Relaxed surfaces of VAsO5 (P4/n)

Miller indices refer to the conventional cell with roughly a = 6.3 Å, c = 4.2 Å. A slab's termination, or an adsorbate's site, needn't be the most stable one. Unless it was free, the lattice is the bulk crystal's, which may come from another functional.

A (001) slab (6 As, 30 O and 6 V atoms), relaxed in r2SCAN+rVV10:
42
Lattice="6.3127 0 0 0 6.3127 0 0 0 24.812" pbc="T T F"
O 3.387 1.298 7.237
O 6.082 1.858 7.237
O 1.858 3.387 7.237
O 4.735 4.735 7.238
O 1.298 6.082 7.237
V 1.578 1.578 7.704
As 4.735 1.578 8.224
As 1.578 4.735 8.224
V 4.735 4.735 8.796
O 5.036 0.245 9.207
O 4.433 2.911 9.207
O 0.245 4.433 9.207
O 2.911 5.036 9.207
O 1.578 1.578 9.273
O 3.391 1.251 11.438
O 6.078 1.906 11.438
O 1.906 3.391 11.438
O 4.735 4.735 11.384
O 1.251 6.078 11.438
V 1.578 1.578 11.856
As 4.735 1.578 12.406
As 1.578 4.735 12.406
V 4.735 4.735 12.956
O 5.062 0.234 13.374
O 1.578 1.578 13.428
O 4.407 2.922 13.374
O 0.234 4.407 13.374
O 2.922 5.062 13.374
O 4.735 4.735 15.539
O 3.402 1.276 15.605
O 6.067 1.88 15.605
O 1.88 3.402 15.605
O 1.276 6.067 15.605
V 1.578 1.578 16.016
As 4.735 1.578 16.588
As 1.578 4.735 16.588
V 4.735 4.735 17.108
O 5.015 0.231 17.575
O 1.578 1.578 17.574
O 4.454 2.925 17.575
O 0.231 4.454 17.575
O 2.925 5.015 17.575

A (001) slab (10 As, 50 O and 10 V atoms), relaxed in r2SCAN+rVV10 with the first 26 atoms held:
70
Lattice="6.3127 0 0 0 6.3127 0 0 0 33.04" pbc="T T F"
V 4.735 4.735 12.969
O 5.073 0.236 13.373
O 1.578 1.578 13.418
O 4.396 2.92 13.373
O 0.236 4.396 13.373
O 2.92 5.073 13.373
O 4.735 4.735 15.508
O 3.392 1.24 15.553
O 6.077 1.916 15.553
O 1.916 3.392 15.553
O 1.24 6.077 15.553
V 1.578 1.578 15.957
As 4.735 1.578 16.52
As 1.578 4.735 16.52
V 4.735 4.735 17.083
O 5.073 0.236 17.487
O 1.578 1.578 17.532
O 4.396 2.92 17.487
O 0.236 4.396 17.487
O 2.92 5.073 17.487
O 4.735 4.735 19.622
O 3.392 1.24 19.667
O 6.077 1.916 19.667
O 1.916 3.392 19.667
O 1.24 6.077 19.667
V 1.578 1.578 20.071
O 3.387 1.297 7.243
O 6.082 1.86 7.243
O 1.86 3.387 7.243
O 4.735 4.735 7.244
O 1.297 6.082 7.243
V 1.578 1.578 7.71
As 4.735 1.578 8.231
As 1.578 4.735 8.231
V 4.735 4.735 8.802
O 5.038 0.245 9.212
O 4.431 2.911 9.212
O 0.245 4.431 9.212
O 2.911 5.038 9.212
O 1.578 1.578 9.279
O 3.392 1.245 11.436
O 6.077 1.911 11.436
O 1.911 3.392 11.436
O 4.735 4.735 11.395
O 1.245 6.077 11.436
V 1.578 1.578 11.845
As 4.735 1.578 12.405
As 1.578 4.735 12.405
As 4.735 1.578 20.635
As 1.578 4.735 20.635
V 4.735 4.735 21.195
O 5.067 0.236 21.604
O 1.578 1.578 21.645
O 4.402 2.921 21.604
O 0.236 4.402 21.604
O 2.921 5.067 21.604
O 3.401 1.275 23.828
O 6.068 1.882 23.828
O 1.882 3.401 23.828
O 4.735 4.735 23.761
O 1.275 6.068 23.828
V 1.578 1.578 24.238
As 4.735 1.578 24.81
As 1.578 4.735 24.81
V 4.735 4.735 25.33
O 5.016 0.231 25.797
O 1.578 1.578 25.796
O 4.453 2.925 25.797
O 0.231 4.453 25.797
O 2.925 5.016 25.797
